Relaxed structures from a DFT study of Mn on Ga's site at the threading edge (a-type) dislocation in GaN (P63mc)

They can include metastable forms and reference structures, such as a clean host or a free molecule. Learned potentials proposed many of the starting structures, and made any amorphous part.

The defect in the dipole's cell (Ga339MnN340, net moment 4 μB), relaxed in r2SCAN:
680
Lattice="27.1054 0 -0.0001 1.511 27.6512 -0.0001 0 0 10.3674" pbc="T T T"
Ga 22.86 1.604 0
Ga 12.82 1.767 -0.001
Ga 26.25 1.756 0
Ga 2.558 1.937 0.001
Ga 9.428 1.946 0
Ga 4.123 4.737 0.002
Ga 7.866 4.754 0.002
Ga 17.97 9.804 0.001
Ga 21.07 9.765 0.002
Ga 24.163 9.845 0.003
Ga 14.907 9.944 0
Ga 27.192 10.045 0.002
Ga 11.892 10.133 0.001
Ga 19.516 12.539 0
Ga 22.575 12.553 0.003
Ga 16.494 12.693 0
Ga 25.584 12.762 0.001
Ga 13.499 12.899 0
Ga 1.437 13.063 0.001
Ga 10.524 13.127 0.001
Ga 4.446 13.271 0.001
Ga 7.51 13.29 0.001
Ga 24.015 15.459 0.005
Ga 15.081 15.665 0
Ga 26.968 15.774 0.002
Ga 12.081 15.865 0.002
Ga 2.887 15.979 0.005
Ga 9.045 16.017 0.003
Ga 5.964 16.059 0.003
Ga 22.443 18.099 0
Ga 16.747 18.414 0.001
Ga 25.329 18.487 0.017
Ga 13.71 18.605 0.002
Ga 1.27 18.691 0.008
Ga 10.628 18.747 0.003
Ga 4.376 18.799 0.005
Ga 7.508 18.817 0.004
Ga 23.217 21.14 -0.001
Ga 26.504 21.345 0.005
Ga 12.346 21.446 -0.001
Ga 2.655 21.494 0.002
Ga 9.122 21.541 0.001
Ga 5.894 21.559 0.002
Ga 21.035 23.701 0.006
Ga 17.532 23.893 0.004
Ga 24.547 23.921 0.006
Ga 14.149 24.074 0
Ga 27.952 24.109 0.003
Ga 4.2 24.246 0.001
Ga 10.813 24.225 0
Ga 7.51 24.284 0
Ga 19.346 26.492 -0.001
Ga 22.719 26.497 0
Ga 15.943 26.659 0.001
Ga 26.142 26.67 0.003
Ga 2.446 26.846 0.002
Ga 12.556 26.836 0
Ga 5.838 26.994 0
Ga 9.179 26.991 -0.001
N 17.973 9.812 1.946
N 21.073 9.771 1.945
N 24.168 9.853 1.946
N 14.903 9.955 1.947
N 11.875 10.147 1.946
N 27.208 10.054 1.945
N 3.032 10.381 1.926
N 8.94 10.422 1.926
N 5.985 10.655 1.902
N 19.522 12.555 1.935
N 22.568 12.569 1.935
N 16.5 12.704 1.941
N 25.578 12.772 1.941
N 13.506 12.918 1.945
N 1.43 13.073 1.94
N 10.53 13.139 1.94
N 4.433 13.299 1.932
N 7.523 13.318 1.932
N 21.033 15.286 1.913
N 18.046 15.427 1.93
N 24.017 15.459 1.939
N 15.083 15.686 1.943
N 26.965 15.79 1.945
N 12.087 15.882 1.944
N 2.88 15.995 1.944
N 9.056 16.034 1.943
N 5.966 16.073 1.943
N 19.578 18.105 1.9
N 22.489 18.127 1.917
N 16.699 18.439 1.939
N 13.689 18.621 1.945
N 1.285 18.702 1.948
N 4.382 18.805 1.949
N 7.51 18.823 1.948
N 10.625 18.758 1.947
N 18.595 21.152 1.925
N 23.464 21.182 1.928
N 15.498 21.298 1.948
N 19.52 1.531 1.964
N 16.191 1.587 1.965
N 22.858 1.575 1.965
N 12.818 1.745 1.965
N 26.252 1.727 1.965
N 2.563 1.912 1.968
N 9.423 1.925 1.968
N 5.997 2.088 1.974
N 17.879 4.276 1.96
N 21.163 4.262 1.96
N 24.473 4.333 1.961
N 14.584 4.371 1.961
N 0.732 4.495 1.964
N 11.241 4.535 1.964
N 4.169 4.709 1.973
N 7.818 4.728 1.974
N 19.521 7.004 1.954
N 22.732 7.026 1.954
N 16.319 7.073 1.954
N 25.955 7.142 1.955
N 13.118 7.213 1.956
N 2.092 7.362 1.954
N 9.89 7.415 1.954
N 5.209 7.8 1.953
N 6.778 7.81 1.953
N 25.369 18.512 1.953
N 12.321 21.446 1.953
N 26.582 21.352 1.953
N 2.679 21.488 1.955
N 9.117 21.537 1.955
N 5.9 21.553 1.955
N 21.032 23.641 1.982
N 17.518 23.882 1.969
N 24.559 23.905 1.97
N 14.141 24.06 1.961
N 27.959 24.088 1.963
N 4.201 24.226 1.962
N 10.812 24.209 1.961
N 7.51 24.269 1.962
N 19.351 26.461 1.97
N 22.714 26.463 1.97
N 15.942 26.635 1.966
N 26.143 26.639 1.966
N 2.446 26.817 1.965
N 12.557 26.813 1.964
N 5.834 26.969 1.967
N 9.183 26.967 1.967
Ga 19.919 19.929 2.49
Ga 22.145 19.953 2.485
Ga 17.849 0.673 2.591
Ga 21.192 0.674 2.591
Ga 14.471 0.825 2.592
Ga 24.587 0.826 2.593
Ga 0.891 1.003 2.595
Ga 11.085 1.002 2.593
Ga 4.311 1.172 2.592
Ga 7.682 1.172 2.591
Ga 16.214 3.436 2.591
Ga 19.518 3.38 2.592
Ga 22.83 3.422 2.592
Ga 12.879 3.587 2.592
Ga 26.187 3.566 2.593
Ga 2.485 3.753 2.597
Ga 9.498 3.769 2.597
Ga 5.996 3.968 2.598
Ga 17.904 6.12 2.592
Ga 21.133 6.104 2.592
Ga 14.682 6.216 2.592
Ga 24.373 6.175 2.592
Ga 0.529 6.332 2.592
Ga 11.446 6.378 2.591
Ga 3.818 6.534 2.593
Ga 8.172 6.555 2.594
Ga 19.515 8.843 2.594
Ga 16.397 8.915 2.595
Ga 22.647 8.864 2.595
Ga 25.756 8.978 2.597
Ga 13.32 9.058 2.596
Ga 1.699 9.188 2.598
Ga 10.288 9.248 2.597
Ga 4.607 9.558 2.591
Ga 7.375 9.573 2.591
Ga 17.975 11.645 2.593
Ga 21.052 11.599 2.592
Ga 24.129 11.684 2.595
Ga 14.942 11.799 2.594
Ga 27.148 11.896 2.595
Ga 11.943 11.999 2.593
Ga 3.002 12.203 2.594
Ga 8.969 12.243 2.593
Ga 5.983 12.411 2.593
Ga 19.51 14.371 2.587
Ga 22.569 14.386 2.586
Ga 16.498 14.537 2.59
Ga 25.578 14.603 2.595
Ga 13.523 14.766 2.592
Ga 1.429 14.904 2.595
Ga 10.527 14.971 2.593
Ga 4.441 15.103 2.596
Ga 7.503 15.123 2.595
Ga 21.04 17.081 2.565
Ga 18.064 17.245 2.583
Ga 24.023 17.283 2.574
Ga 15.135 17.532 2.591
Ga 26.937 17.626 2.6
Ga 12.118 17.719 2.592
Ga 2.859 17.818 2.597
Ga 5.951 17.894 2.595
Ga 9.053 17.858 2.594
Ga 16.99 20.261 2.585
Ga 25.082 20.325 2.589
Ga 13.864 20.452 2.586
Ga 28.222 20.525 2.592
Ga 4.308 20.632 2.592
Ga 10.696 20.588 2.59
Ga 7.506 20.652 2.591
Ga 19.164 22.91 2.591
Ga 22.907 22.936 2.592
Ga 15.767 23.117 2.585
Ga 26.32 23.166 2.588
Ga 2.564 23.316 2.59
Ga 12.437 23.277 2.588
Ga 5.867 23.386 2.591
Ga 9.147 23.371 2.59
Ga 21.032 25.547 2.589
Ga 17.601 25.717 2.591
Ga 24.473 25.736 2.592
Ga 14.208 25.894 2.591
Ga 27.888 25.918 2.593
Ga 4.171 26.065 2.592
Ga 7.509 26.112 2.591
Ga 10.84 26.051 2.591
N 17.908 6.124 4.545
N 21.125 6.11 4.545
N 14.706 6.215 4.545
N 24.348 6.179 4.545
N 0.448 6.323 4.542
N 11.531 6.364 4.542
N 3.561 6.492 4.523
N 8.435 6.512 4.523
N 19.51 8.836 4.538
N 16.398 8.903 4.538
N 22.641 8.857 4.538
N 13.337 9.042 4.538
N 25.741 8.966 4.537
N 1.66 9.169 4.534
N 10.329 9.225 4.534
N 4.535 9.543 4.504
N 7.45 9.559 4.504
N 17.963 11.627 4.532
N 21.049 11.584 4.53
N 24.138 11.667 4.532
N 14.934 11.782 4.535
N 27.154 11.881 4.535
N 11.939 11.979 4.537
N 2.997 12.198 4.526
N 8.975 12.237 4.526
N 5.984 12.376 4.514
N 19.495 14.342 4.518
N 22.577 14.354 4.512
N 16.491 14.525 4.529
N 25.586 14.593 4.532
N 13.516 14.748 4.537
N 1.434 14.896 4.536
N 10.521 14.96 4.535
N 4.446 15.088 4.531
N 7.496 15.107 4.531
N 21.043 17.002 4.483
N 18.091 17.242 4.513
N 24.004 17.28 4.505
N 15.155 17.518 4.537
N 26.916 17.618 4.544
N 12.124 17.709 4.54
N 2.851 17.811 4.541
N 9.05 17.85 4.539
N 5.947 17.888 4.54
N 20.25 19.851 4.539
N 21.818 19.873 4.535
N 17.142 20.25 4.544
N 24.931 20.323 4.541
N 13.911 20.45 4.547
N 4.293 20.637 4.548
N 10.707 20.589 4.547
N 7.504 20.656 4.547
N 17.845 0.697 4.558
N 21.195 0.7 4.559
N 14.471 0.848 4.556
N 24.586 0.855 4.557
N 0.889 1.032 4.558
N 11.086 1.026 4.558
N 4.315 1.205 4.563
N 7.677 1.203 4.562
N 19.517 3.395 4.553
N 22.828 3.442 4.553
N 16.214 3.452 4.553
N 12.887 3.601 4.553
N 26.179 3.586 4.554
N 2.472 3.767 4.561
N 9.512 3.78 4.561
N 5.996 4.027 4.574
N 28.176 20.527 4.55
N 19.213 22.935 4.564
N 22.859 22.965 4.563
N 15.788 23.127 4.555
N 26.299 23.181 4.556
N 2.556 23.334 4.554
N 12.443 23.291 4.553
N 5.864 23.402 4.553
N 9.148 23.385 4.552
N 21.032 25.58 4.566
N 17.606 25.737 4.559
N 24.468 25.761 4.559
N 14.21 25.916 4.556
N 27.885 25.946 4.557
N 4.173 26.093 4.558
N 7.508 26.133 4.556
N 10.836 26.075 4.557
Ga 4.882 7.719 5.087
Ga 7.108 7.733 5.088
Ga 22.426 18.11 5.132
Ga 16.187 1.611 5.182
Ga 19.519 1.553 5.182
Ga 22.86 1.604 5.183
Ga 12.82 1.767 5.183
Ga 26.25 1.756 5.184
Ga 2.558 1.937 5.184
Ga 9.428 1.946 5.183
Ga 5.997 2.122 5.181
Ga 17.879 4.29 5.181
Ga 21.161 4.278 5.182
Ga 14.59 4.384 5.18
Ga 24.466 4.352 5.181
Ga 0.712 4.51 5.179
Ga 11.261 4.545 5.178
Ga 4.123 4.737 5.185
Ga 7.866 4.754 5.185
Ga 19.518 7.009 5.182
Ga 22.718 7.031 5.182
Ga 16.33 7.074 5.181
Ga 25.91 7.144 5.18
Ga 13.164 7.21 5.179
Ga 1.945 7.354 5.181
Ga 10.04 7.403 5.18
Ga 17.969 9.803 5.184
Ga 21.069 9.764 5.184
Ga 24.163 9.845 5.186
Ga 14.907 9.944 5.184
Ga 27.191 10.046 5.186
Ga 11.892 10.133 5.184
Ga 3.008 10.381 5.181
Ga 8.965 10.419 5.18
Ga 5.986 10.579 5.169
Ga 19.515 12.537 5.184
Ga 22.573 12.553 5.184
Ga 16.493 12.692 5.183
Ga 25.582 12.763 5.187
Ga 13.499 12.899 5.184
Ga 1.436 13.063 5.185
Ga 10.524 13.127 5.184
Ga 4.446 13.271 5.185
Ga 7.51 13.29 5.185
Ga 21.037 15.246 5.179
Ga 18.052 15.419 5.18
Ga 24.004 15.452 5.181
Ga 15.08 15.665 5.183
Ga 26.965 15.774 5.189
Ga 12.08 15.865 5.186
Ga 2.886 15.979 5.189
Ga 9.044 16.017 5.187
Ga 5.963 16.059 5.187
Ga 19.66 18.084 5.176
Ga 16.744 18.415 5.185
Ga 25.319 18.496 5.185
Ga 13.708 18.605 5.187
Ga 1.263 18.69 5.192
Ga 10.627 18.748 5.187
Ga 4.374 18.799 5.189
Ga 7.506 18.817 5.188
Ga 18.86 21.107 5.182
Ga 23.209 21.141 5.182
Ga 15.584 21.284 5.181
Ga 26.498 21.345 5.185
Ga 12.345 21.446 5.183
Ga 2.653 21.493 5.186
Ga 9.121 21.541 5.185
Ga 5.893 21.559 5.185
Ga 21.034 23.702 5.187
Ga 17.532 23.893 5.187
Ga 24.546 23.921 5.189
Ga 14.149 24.074 5.183
Ga 27.951 24.108 5.186
Ga 4.199 24.245 5.185
Ga 10.812 24.225 5.183
Ga 7.509 24.284 5.184
Ga 19.346 26.493 5.182
Ga 22.719 26.497 5.183
Ga 15.943 26.659 5.185
Ga 26.141 26.67 5.186
Ga 2.446 26.846 5.185
Ga 12.556 26.836 5.184
Ga 5.838 26.994 5.184
Ga 9.179 26.991 5.183
N 22.546 18.116 7.047
N 19.519 1.53 7.147
N 16.191 1.586 7.148
N 22.857 1.575 7.149
N 12.818 1.744 7.148
N 26.253 1.728 7.149
N 17.878 4.275 7.143
N 21.163 4.261 7.143
N 24.473 4.333 7.145
N 14.584 4.37 7.145
N 0.732 4.495 7.148
N 11.241 4.535 7.148
N 19.519 7.001 7.137
N 22.732 7.024 7.138
N 16.318 7.072 7.138
N 25.955 7.141 7.139
N 13.117 7.213 7.14
N 2.092 7.363 7.137
N 9.89 7.415 7.138
N 5.209 7.801 7.136
N 6.778 7.811 7.137
N 17.972 9.811 7.129
N 21.07 9.762 7.128
N 24.168 9.848 7.129
N 14.902 9.955 7.131
N 11.874 10.148 7.13
N 27.207 10.055 7.129
N 3.03 10.383 7.11
N 8.939 10.422 7.11
N 5.984 10.655 7.086
N 22.558 12.545 7.117
N 19.519 12.551 7.119
N 16.499 12.704 7.124
N 25.573 12.771 7.126
N 13.506 12.918 7.129
N 1.425 13.077 7.124
N 10.529 13.139 7.123
N 4.431 13.3 7.116
N 7.521 13.319 7.116
N 21.031 15.273 7.099
N 18.045 15.424 7.112
N 23.965 15.416 7.101
N 15.084 15.686 7.127
N 26.941 15.797 7.132
N 12.087 15.882 7.128
N 2.87 15.996 7.128
N 9.054 16.034 7.126
N 5.961 16.073 7.127
N 19.615 18.081 7.092
N 16.717 18.436 7.123
N 13.696 18.62 7.129
N 25.346 18.577 7.119
N 1.265 18.703 7.133
N 4.374 18.804 7.133
N 7.508 18.822 7.132
N 10.627 18.757 7.131
N 18.622 21.139 7.116
N 23.46 21.191 7.114
N 15.507 21.295 7.133
N 12.324 21.445 7.137
N 26.59 21.374 7.133
N 2.679 21.488 7.138
N 9.118 21.536 7.138
N 5.9 21.552 7.139
N 14.143 24.058 7.145
N 27.963 24.095 7.146
N 4.202 24.226 7.146
N 10.813 24.209 7.145
N 7.511 24.268 7.145
N 15.943 26.633 7.149
N 2.448 26.819 7.148
N 12.557 26.812 7.148
N 2.564 1.913 7.151
N 9.423 1.925 7.152
N 5.997 2.088 7.158
N 4.17 4.71 7.157
N 7.818 4.728 7.157
N 21.033 23.641 7.164
N 17.521 23.877 7.152
N 24.558 23.908 7.154
N 19.351 26.461 7.154
N 22.714 26.464 7.154
N 26.143 26.641 7.15
N 5.835 26.969 7.151
N 9.183 26.967 7.151
Mn 24.053 17.278 7.741
Ga 19.941 19.905 7.676
Ga 22.18 19.931 7.678
Ga 17.849 0.673 7.775
Ga 21.192 0.674 7.775
Ga 14.472 0.824 7.776
Ga 24.587 0.827 7.777
Ga 0.892 1.005 7.778
Ga 11.086 1.002 7.777
Ga 4.311 1.172 7.776
Ga 7.682 1.172 7.775
Ga 16.214 3.436 7.775
Ga 19.518 3.379 7.775
Ga 22.83 3.422 7.776
Ga 12.879 3.587 7.776
Ga 26.187 3.566 7.777
Ga 2.485 3.753 7.781
Ga 9.498 3.769 7.78
Ga 5.996 3.968 7.781
Ga 17.903 6.118 7.776
Ga 21.132 6.103 7.776
Ga 14.682 6.215 7.775
Ga 24.373 6.174 7.776
Ga 0.53 6.332 7.776
Ga 11.446 6.378 7.775
Ga 3.818 6.535 7.777
Ga 8.172 6.556 7.778
Ga 19.512 8.838 7.778
Ga 16.396 8.914 7.779
Ga 22.647 8.861 7.778
Ga 25.757 8.977 7.781
Ga 13.319 9.058 7.779
Ga 1.698 9.19 7.782
Ga 10.287 9.249 7.781
Ga 4.606 9.559 7.775
Ga 7.374 9.574 7.774
Ga 17.972 11.643 7.777
Ga 21.044 11.587 7.777
Ga 24.126 11.678 7.778
Ga 14.94 11.799 7.777
Ga 27.145 11.898 7.779
Ga 11.942 12 7.777
Ga 2.998 12.206 7.778
Ga 8.968 12.244 7.777
Ga 5.981 12.412 7.777
Ga 19.504 14.367 7.772
Ga 22.554 14.353 7.776
Ga 16.496 14.537 7.774
Ga 25.55 14.606 7.778
Ga 13.523 14.767 7.775
Ga 1.415 14.91 7.779
Ga 10.527 14.972 7.777
Ga 4.434 15.104 7.78
Ga 7.501 15.124 7.779
Ga 21.086 17.061 7.754
Ga 18.081 17.238 7.767
Ga 15.145 17.532 7.774
Ga 26.906 17.639 7.784
Ga 12.122 17.72 7.776
Ga 2.847 17.818 7.781
Ga 5.947 17.894 7.779
Ga 9.053 17.858 7.778
Ga 17.002 20.259 7.77
Ga 25.09 20.362 7.781
Ga 13.869 20.452 7.77
Ga 28.219 20.53 7.775
Ga 4.307 20.632 7.776
Ga 10.697 20.588 7.773
Ga 7.506 20.651 7.775
Ga 19.169 22.908 7.776
Ga 22.904 22.944 7.778
Ga 15.769 23.116 7.769
Ga 26.324 23.18 7.773
Ga 2.565 23.317 7.774
Ga 12.438 23.277 7.772
Ga 5.867 23.385 7.775
Ga 9.148 23.371 7.774
Ga 21.031 25.548 7.772
Ga 17.602 25.714 7.774
Ga 24.473 25.739 7.776
Ga 14.209 25.893 7.775
Ga 27.891 25.922 7.777
Ga 4.171 26.065 7.776
Ga 7.509 26.111 7.775
Ga 10.84 26.05 7.774
N 17.845 0.697 9.742
N 21.195 0.7 9.742
N 14.471 0.848 9.74
N 24.586 0.855 9.74
N 0.89 1.033 9.742
N 11.086 1.026 9.742
N 4.315 1.205 9.746
N 7.677 1.203 9.746
N 19.517 3.395 9.736
N 22.828 3.442 9.736
N 16.215 3.452 9.736
N 12.887 3.601 9.737
N 26.179 3.586 9.737
N 2.472 3.767 9.745
N 9.512 3.78 9.745
N 17.908 6.124 9.729
N 21.125 6.11 9.729
N 14.706 6.215 9.728
N 24.348 6.179 9.728
N 0.448 6.323 9.726
N 11.531 6.364 9.726
N 3.561 6.492 9.706
N 8.435 6.512 9.707
N 19.51 8.836 9.722
N 16.398 8.904 9.722
N 22.641 8.857 9.722
N 13.337 9.042 9.721
N 25.741 8.966 9.721
N 1.661 9.168 9.717
N 10.329 9.225 9.718
N 4.535 9.543 9.687
N 7.45 9.559 9.687
N 17.964 11.628 9.716
N 21.05 11.584 9.716
N 24.138 11.665 9.716
N 14.935 11.782 9.719
N 27.156 11.88 9.719
N 11.939 11.979 9.72
N 2.998 12.198 9.709
N 8.975 12.237 9.709
N 5.984 12.376 9.698
N 19.498 14.344 9.703
N 22.586 14.354 9.707
N 16.493 14.526 9.713
N 25.587 14.59 9.715
N 13.517 14.748 9.72
N 1.435 14.895 9.718
N 10.521 14.96 9.718
N 4.446 15.087 9.714
N 7.496 15.107 9.714
N 21.06 17.008 9.669
N 18.097 17.242 9.695
N 24.023 17.275 9.744
N 15.158 17.518 9.719
N 26.923 17.62 9.724
N 12.125 17.709 9.723
N 2.855 17.811 9.723
N 9.051 17.85 9.723
N 5.948 17.888 9.723
N 20.264 19.853 9.715
N 21.838 19.86 9.716
N 17.145 20.249 9.727
N 24.942 20.32 9.735
N 13.913 20.45 9.731
N 28.179 20.529 9.733
N 4.294 20.637 9.732
N 10.708 20.589 9.73
N 7.505 20.656 9.731
N 19.215 22.935 9.747
N 22.861 22.964 9.749
N 15.789 23.126 9.739
N 26.301 23.182 9.742
N 2.557 23.335 9.738
N 12.444 23.291 9.737
N 5.865 23.402 9.736
N 9.148 23.385 9.736
N 21.033 25.58 9.749
N 17.606 25.737 9.742
N 24.468 25.761 9.743
N 14.21 25.916 9.74
N 27.886 25.946 9.741
N 4.173 26.093 9.741
N 7.508 26.133 9.74
N 10.836 26.075 9.741
N 5.997 4.027 9.758
Ga 4.882 7.719 10.271
Ga 7.108 7.733 10.272
Ga 16.188 1.611 10.366
Ga 19.519 1.553 10.366
Ga 5.997 2.122 10.365
Ga 17.879 4.29 10.365
Ga 21.161 4.278 10.365
Ga 14.59 4.384 10.364
Ga 24.466 4.352 10.364
Ga 0.712 4.51 10.363
Ga 11.262 4.545 10.361
Ga 19.518 7.009 10.366
Ga 22.718 7.031 10.366
Ga 16.33 7.074 10.365
Ga 25.91 7.144 10.364
Ga 13.164 7.211 10.363
Ga 1.945 7.354 10.364
Ga 10.04 7.403 10.364
Ga 3.008 10.38 10.364
Ga 8.966 10.419 10.364
Ga 5.986 10.579 10.353
Ga 21.041 15.249 10.361
Ga 18.055 15.42 10.365
Ga 19.666 18.087 10.355
Ga 18.863 21.107 10.364
Ga 15.585 21.284 10.365
